Relaxed point defects in Ni4Nb2O9 (Pbcn)

Each is one defect in a periodic cell, named by the atoms that it adds and removes. Nearby atoms may have rearranged, and its site needn't be the most stable one. Unless it was free, the lattice is the bulk crystal's, which may come from another functional.

One O vacancy (Nb16Ni32O71), relaxed in r2SCAN+U:
119
Lattice="8.7337 -5.0776 0 17.4674 0 0 0 0 14.343" pbc="T T T"
Ni 11.671 -2.57 0.037
Ni 20.396 -2.573 0.028
Ni 1.444 -0.041 0.035
Ni 10.184 -0.027 0.03
O 14.592 -4.208 1.039
O 23.326 -4.208 1.038
O 7.262 -1.672 1.038
O 15.994 -1.672 1.039
O 8.783 -4.24 1.224
O 17.518 -4.242 1.223
O 4.331 -1.702 1.226
O 13.069 -1.7 1.226
O 11.665 -4.237 1.385
O 20.397 -4.236 1.38
O 10.188 -1.697 1.383
O 18.921 -1.697 1.382
Nb 8.479 -2.562 2.081
Nb 17.21 -2.565 2.08
Nb 4.642 -0.021 2.077
Nb 13.376 -0.021 2.079
Ni 11.682 -2.564 2.684
Ni 20.414 -2.566 2.68
Ni 1.443 -0.027 2.684
Ni 10.176 -0.025 2.681
O 13.116 -3.638 3.582
O 21.847 -3.636 3.582
O 7.442 -3.317 3.565
O 10.047 -3.315 3.599
O 16.172 -3.321 3.561
O 18.779 -3.315 3.597
O 8.748 -1.099 3.587
O 17.479 -1.099 3.584
O 3.079 -0.78 3.6
O 5.684 -0.78 3.564
O 11.811 -0.776 3.6
O 14.419 -0.776 3.56
Ni 5.811 -2.569 4.49
Ni 14.545 -2.564 4.49
Ni 7.318 -0.028 4.491
Ni 16.05 -0.028 4.488
Nb 9.013 -2.569 5.098
Nb 17.746 -2.567 5.097
Nb 4.127 -0.039 5.088
Nb 12.853 -0.035 5.095
O 14.563 -4.242 5.787
O 23.298 -4.237 5.785
O 7.303 -1.702 5.789
O 16.037 -1.702 5.783
O 17.443 -4.253 5.942
O 8.709 -4.249 5.937
O 13.17 -1.703 5.93
O 4.429 -1.713 5.95
O 11.638 -4.226 6.112
O 20.37 -4.222 6.136
O 10.232 -1.695 6.145
O 18.964 -1.691 6.13
Ni 5.831 -2.587 7.146
Ni 14.542 -2.581 7.144
Ni 7.311 -0.038 7.141
Ni 16.045 -0.042 7.137
Ni 18.929 -5.061 7.198
Ni 10.214 -5.013 7.204
Ni 11.634 -2.577 7.221
Ni 20.408 -2.512 7.2
O 7.3 -3.424 8.213
O 16.004 -3.406 8.21
O 5.877 -0.88 8.227
O 14.589 -0.871 8.212
O 13.054 -3.392 8.399
O 21.803 -3.387 8.403
O 8.813 -0.873 8.398
O 17.53 -0.815 8.386
O 18.918 -3.381 8.558
O 11.641 -0.86 8.563
O 2.932 -0.829 8.553
Nb 13.373 -5.065 9.246
Nb 17.217 -2.49 9.239
Nb 13.352 -0.002 9.243
Nb 8.4 -2.478 9.327
Ni 10.162 -4.958 9.799
Ni 11.604 -2.554 9.833
Ni 20.394 -2.506 9.849
Ni 18.899 -5.051 9.851
O 14.395 -4.302 10.744
O 23.128 -4.311 10.737
O 8.725 -3.974 10.738
O 16.159 -1.763 10.729
O 13.074 -1.452 10.748
O 11.788 -4.299 10.779
O 20.523 -4.296 10.778
O 17.465 -3.979 10.752
O 10 -1.78 10.754
O 7.371 -1.744 10.753
O 18.758 -1.741 10.753
O 4.355 -1.443 10.76
Ni 24.763 -5.062 11.654
Ni 16.027 -5.029 11.676
Ni 5.759 -2.525 11.681
Ni 14.523 -2.511 11.653
Nb 17.743 -2.505 12.247
Nb 21.563 -5.061 12.255
Nb 12.829 -5.048 12.262
Nb 8.997 -2.527 12.294
O 7.298 -3.382 12.947
O 14.545 -0.842 12.948
O 16.027 -3.373 12.953
O 5.807 -0.841 12.96
O 13.144 -3.374 13.117
O 21.878 -3.382 13.115
O 8.698 -0.84 13.109
O 17.425 -0.829 13.106
O 10.227 -3.408 13.305
O 18.952 -3.402 13.29
O 2.883 -0.87 13.299
O 11.613 -0.875 13.295
Ni 16.035 -5.041 14.318
Ni 24.766 -5.049 14.315
Ni 5.804 -2.501 14.324
Ni 14.55 -2.504 14.309
